Relaxed structures: Pmmn RuB2(110) on Cmcm YGe(010)

3 cells of RuB2(110) on 4 of YGe(010), with [001] along [001]; the film is strained by +4.5% and −2.4% in the plane and −0.9% along its normal. The learned potential PET-MAD placed the film on the substrate, for up to three pairs of terminations. DFT then relaxed up to 6 Å on each side of the interface, with the rest of the substrate held and the rest of the film rigid, and the same atoms of each slab alone.

The interface (60 B, 24 Ge, 30 Ru and 24 Y atoms), relaxed in r2SCAN+rVV10:
138
Lattice="3.9422 0 0 0 17.1054 0 0 0 40.32" pbc="T T F"
Ge 0.979 -0.001 7.085
Ge 0.979 4.275 7.085
Ge 0.979 8.551 7.085
Ge 0.979 12.828 7.085
Y 2.95 2.137 7.314
Y 2.95 6.414 7.314
Y 2.95 10.69 7.314
Y 2.95 14.966 7.314
Y 0.985 4.274 9.905
Y 0.985 8.551 9.905
Y 0.985 12.827 9.905
Y 0.985 17.103 9.905
Ge 2.956 2.138 10.524
Ge 2.956 6.414 10.524
Ge 2.956 10.691 10.524
Ge 2.956 14.967 10.524
Ge 0.986 2.138 12.295
Ge 0.986 6.414 12.295
Ge 0.986 10.691 12.295
Ge 0.986 14.967 12.295
Y 2.957 0 12.87
Y 2.957 4.276 12.87
Y 2.957 8.553 12.87
Y 2.957 12.829 12.87
Y 0.986 2.138 15.254
Y 0.986 6.414 15.254
Y 0.986 10.691 15.254
Y 0.986 14.967 15.254
Ge 2.957 0 15.829
Ge 2.957 4.276 15.829
Ge 2.957 8.553 15.829
Ge 2.957 12.829 15.829
Ge 0.974 4.305 17.617
Ge 1.017 8.545 17.644
Ge 0.999 12.857 17.617
Ge 0.955 17.098 17.644
Y 2.922 2.149 18.193
Y 2.971 6.416 18.248
Y 2.993 10.702 18.193
Y 2.944 14.969 18.247
Y 0.785 0.095 20.679
Y 0.849 4.234 20.696
Y 1.19 8.649 20.68
Y 1.126 12.787 20.695
Ge 2.745 2.196 20.92
Ge 3.173 10.749 20.92
Ge 3.116 6.429 21.164
Ge 2.802 14.981 21.164
B 1.643 2.821 22.76
B 0.449 5.775 22.804
B 0.335 11.373 22.76
B 1.528 14.327 22.804
B 0.458 0.033 23.197
B 1.52 8.586 23.197
Ru 3.617 1.992 23.317
Ru 2.393 4.934 23.315
Ru 2.303 10.544 23.317
Ru 3.526 13.486 23.316
Ru 3.517 7.773 23.383
Ru 2.403 16.325 23.383
B 0.496 4.046 23.617
B 1.481 12.599 23.617
B 1.616 1.267 23.745
B 0.362 9.82 23.746
B 1.495 6.887 23.756
B 0.482 15.44 23.756
B 1.536 4.469 25.207
B 0.442 13.021 25.207
B 0.493 1.628 25.281
B 0.433 7.316 25.302
B 1.484 10.181 25.281
B 1.544 15.869 25.302
Ru 3.564 3.65 25.711
Ru 2.356 12.203 25.71
Ru 2.406 0.812 25.77
Ru 2.363 6.508 25.755
Ru 3.513 9.366 25.77
Ru 3.557 15.062 25.755
B 1.545 2.839 26.19
B 0.451 5.656 26.193
B 1.498 8.529 26.212
B 0.433 11.393 26.191
B 1.526 14.208 26.192
B 0.479 17.082 26.213
B 1.531 0.377 27.686
B 0.447 3.229 27.686
B 1.531 6.079 27.686
B 0.447 8.931 27.686
B 1.531 11.781 27.686
B 0.447 14.632 27.686
Ru 2.364 2.397 28.147
Ru 3.557 5.25 28.148
Ru 2.364 8.099 28.147
Ru 3.557 10.952 28.148
Ru 2.364 13.801 28.147
Ru 3.557 16.654 28.148
B 0.447 1.57 28.609
B 1.531 4.418 28.607
B 0.447 7.272 28.609
B 1.531 10.12 28.607
B 0.447 12.974 28.609
B 1.531 15.822 28.607
B 1.529 1.957 30.092
B 0.453 4.81 30.092
B 1.529 7.659 30.092
B 0.453 10.512 30.092
B 1.529 13.361 30.092
B 0.453 16.214 30.092
Ru 3.554 1.131 30.522
Ru 2.37 3.981 30.518
Ru 3.554 6.833 30.522
Ru 2.37 9.683 30.518
Ru 3.554 12.535 30.522
Ru 2.37 15.385 30.518
B 1.53 0.309 31.018
B 0.453 3.162 31.02
B 1.53 6.011 31.018
B 0.453 8.864 31.02
B 1.53 11.713 31.018
B 0.453 14.566 31.02
B 0.425 0.717 32.657
B 1.562 3.568 32.661
B 0.425 6.418 32.657
B 1.562 9.27 32.661
B 0.425 12.12 32.657
B 1.562 14.971 32.661
Ru 3.57 2.74 32.894
Ru 2.357 5.587 32.892
Ru 3.57 8.442 32.894
Ru 2.357 11.289 32.892
Ru 3.57 14.144 32.894
Ru 2.357 16.991 32.892
B 1.562 1.888 33.268
B 0.418 4.739 33.265
B 1.562 7.59 33.268
B 0.418 10.441 33.265
B 1.562 13.292 33.268
B 0.418 16.142 33.265

The strained slab of Pmmn RuB2(110) alone (60 B and 30 Ru atoms), relaxed in r2SCAN+rVV10:
90
Lattice="3.9422 0 0 0 17.1054 0 0 0 24" pbc="T T F"
B 0.423 0.007 6.866
B 1.552 2.858 6.867
B 0.423 5.709 6.866
B 1.552 8.56 6.868
B 0.423 11.41 6.866
B 1.553 14.262 6.868
Ru 3.567 2.021 7.245
Ru 2.35 4.875 7.245
Ru 3.567 7.724 7.245
Ru 2.35 10.575 7.245
Ru 3.568 13.426 7.245
Ru 2.351 16.278 7.245
B 1.561 1.193 7.457
B 0.415 4.044 7.455
B 1.56 6.895 7.457
B 0.415 9.746 7.457
B 1.561 12.597 7.455
B 0.415 15.448 7.458
B 0.447 1.614 9.118
B 1.528 4.465 9.117
B 0.447 7.316 9.118
B 1.528 10.167 9.118
B 0.447 13.017 9.117
B 1.528 15.868 9.118
Ru 2.373 0.797 9.617
Ru 3.544 3.649 9.617
Ru 2.373 6.499 9.617
Ru 3.544 9.351 9.617
Ru 2.373 12.201 9.617
Ru 3.544 15.053 9.617
B 1.522 2.808 10.044
B 0.453 5.659 10.044
B 1.522 8.509 10.044
B 0.453 11.361 10.044
B 1.522 14.211 10.044
B 0.453 17.062 10.044
B 1.53 0.356 11.539
B 0.446 3.208 11.538
B 1.53 6.058 11.539
B 0.446 8.909 11.538
B 1.53 11.76 11.539
B 0.446 14.611 11.538
Ru 2.362 2.376 11.999
Ru 3.555 5.229 12.001
Ru 2.362 8.078 11.999
Ru 3.555 10.931 12.001
Ru 2.362 13.78 11.999
Ru 3.555 16.633 12.001
B 0.445 1.549 12.462
B 1.53 4.397 12.46
B 0.445 7.251 12.462
B 1.53 10.099 12.46
B 0.445 12.953 12.462
B 1.53 15.8 12.46
B 1.528 1.937 13.945
B 0.452 4.789 13.945
B 1.528 7.638 13.945
B 0.452 10.491 13.945
B 1.528 13.34 13.945
B 0.452 16.193 13.945
Ru 3.552 1.11 14.374
Ru 2.369 3.96 14.371
Ru 3.552 6.812 14.374
Ru 2.369 9.662 14.371
Ru 3.552 12.514 14.374
Ru 2.369 15.364 14.371
B 1.528 0.288 14.87
B 0.452 3.141 14.873
B 1.528 5.99 14.87
B 0.452 8.843 14.873
B 1.528 11.692 14.87
B 0.452 14.545 14.873
B 0.424 0.696 16.51
B 1.561 3.547 16.514
B 0.424 6.397 16.51
B 1.561 9.248 16.514
B 0.424 12.099 16.51
B 1.561 14.95 16.514
Ru 3.569 2.719 16.747
Ru 2.356 5.566 16.744
Ru 3.569 8.421 16.747
Ru 2.356 11.268 16.744
Ru 3.569 14.123 16.747
Ru 2.356 16.97 16.744
B 1.561 1.867 17.121
B 0.417 4.718 17.118
B 1.561 7.569 17.121
B 0.417 10.42 17.118
B 1.561 13.271 17.121
B 0.417 16.121 17.118

The interface (60 B, 24 Ge, 30 Ru and 24 Y atoms), relaxed in r2SCAN+rVV10:
138
Lattice="3.9422 0 0 0 17.1054 0 0 0 40.32" pbc="T T F"
Y 0.978 0.006 7.151
Y 0.978 4.282 7.151
Y 0.978 8.559 7.151
Y 0.978 12.835 7.151
Ge 2.949 2.143 7.589
Ge 2.949 6.419 7.589
Ge 2.949 10.695 7.589
Ge 2.949 14.972 7.589
Ge 0.981 2.14 9.442
Ge 0.981 6.416 9.442
Ge 0.981 10.693 9.442
Ge 0.981 14.969 9.442
Y 2.953 0.001 10.027
Y 2.953 4.277 10.027
Y 2.953 8.554 10.027
Y 2.953 12.83 10.027
Y 0.986 2.138 12.403
Y 0.986 6.414 12.403
Y 0.986 10.691 12.403
Y 0.986 14.967 12.403
Ge 2.957 0 12.978
Ge 2.957 4.276 12.978
Ge 2.957 8.553 12.978
Ge 2.957 12.829 12.978
Ge 0.986 0 14.787
Ge 0.986 4.276 14.787
Ge 0.986 8.553 14.787
Ge 0.986 12.829 14.787
Y 2.957 2.138 15.362
Y 2.957 6.414 15.362
Y 2.957 10.691 15.362
Y 2.957 14.967 15.362
Y 1.004 4.273 17.741
Y 1.023 8.542 17.738
Y 0.967 12.825 17.741
Y 0.949 17.095 17.738
Ge 2.937 2.131 18.267
Ge 3.017 6.418 18.348
Ge 2.977 10.684 18.267
Ge 2.896 14.971 18.348
Ge 0.969 2.11 19.99
Ge 1.003 10.663 19.989
Ge 1.06 6.403 20.07
Ge 0.911 14.955 20.07
Y 3.034 4.173 20.838
Y 2.879 12.726 20.837
Y 2.795 0.074 20.859
Y 3.121 8.628 20.86
B 2.407 2.088 22.901
B 3.502 10.641 22.905
B 2.329 7.755 23.144
B 3.58 16.307 23.146
B 3.504 4.934 23.216
B 2.403 13.487 23.215
Ru 0.394 1.216 23.394
Ru 0.311 6.921 23.437
Ru 1.573 9.774 23.393
Ru 1.655 15.479 23.436
Ru 1.555 4.09 23.486
Ru 0.41 12.638 23.487
B 2.404 0.433 23.729
B 3.503 8.984 23.727
B 3.487 3.233 23.752
B 2.329 6.116 23.788
B 2.419 11.787 23.754
B 3.577 14.667 23.786
B 3.504 0.818 25.316
B 2.403 9.37 25.315
B 2.419 3.648 25.36
B 3.477 6.52 25.363
B 3.487 12.201 25.361
B 2.429 15.072 25.362
Ru 1.575 0.002 25.836
Ru 0.389 8.554 25.835
Ru 0.402 2.835 25.851
Ru 1.554 5.7 25.872
Ru 1.562 11.388 25.852
Ru 0.41 14.252 25.87
B 2.423 1.998 26.275
B 3.483 4.858 26.282
B 2.407 7.721 26.277
B 3.484 10.55 26.275
B 2.423 13.412 26.282
B 3.5 16.272 26.277
B 3.496 2.415 27.774
B 2.412 5.267 27.773
B 3.496 8.117 27.774
B 2.412 10.968 27.773
B 3.496 13.819 27.774
B 2.412 16.67 27.773
Ru 1.579 1.586 28.236
Ru 0.386 4.435 28.234
Ru 1.579 7.288 28.236
Ru 0.386 10.137 28.234
Ru 1.579 12.99 28.236
Ru 0.386 15.839 28.234
B 3.496 0.754 28.695
B 2.411 3.608 28.697
B 3.496 6.456 28.695
B 2.411 9.31 28.697
B 3.496 12.158 28.695
B 2.411 15.012 28.697
B 2.418 1.146 30.179
B 3.494 3.995 30.179
B 2.418 6.848 30.179
B 3.494 9.697 30.179
B 2.418 12.55 30.179
B 3.494 15.399 30.179
Ru 0.393 0.317 30.606
Ru 1.576 3.169 30.609
Ru 0.393 6.019 30.606
Ru 1.576 8.871 30.609
Ru 0.393 11.721 30.606
Ru 1.576 14.573 30.609
B 3.494 2.347 31.105
B 2.418 5.2 31.107
B 3.494 8.049 31.105
B 2.418 10.902 31.107
B 3.494 13.751 31.105
B 2.418 16.604 31.107
B 2.39 2.754 32.744
B 3.527 5.606 32.748
B 2.39 8.456 32.744
B 3.527 11.307 32.748
B 2.39 14.158 32.744
B 3.527 17.009 32.748
Ru 0.38 1.923 32.979
Ru 1.593 4.778 32.981
Ru 0.38 7.625 32.979
Ru 1.593 10.48 32.981
Ru 0.38 13.327 32.979
Ru 1.593 16.182 32.981
B 2.383 1.075 33.352
B 3.527 3.926 33.355
B 2.383 6.777 33.352
B 3.527 9.628 33.355
B 2.383 12.479 33.352
B 3.527 15.33 33.355
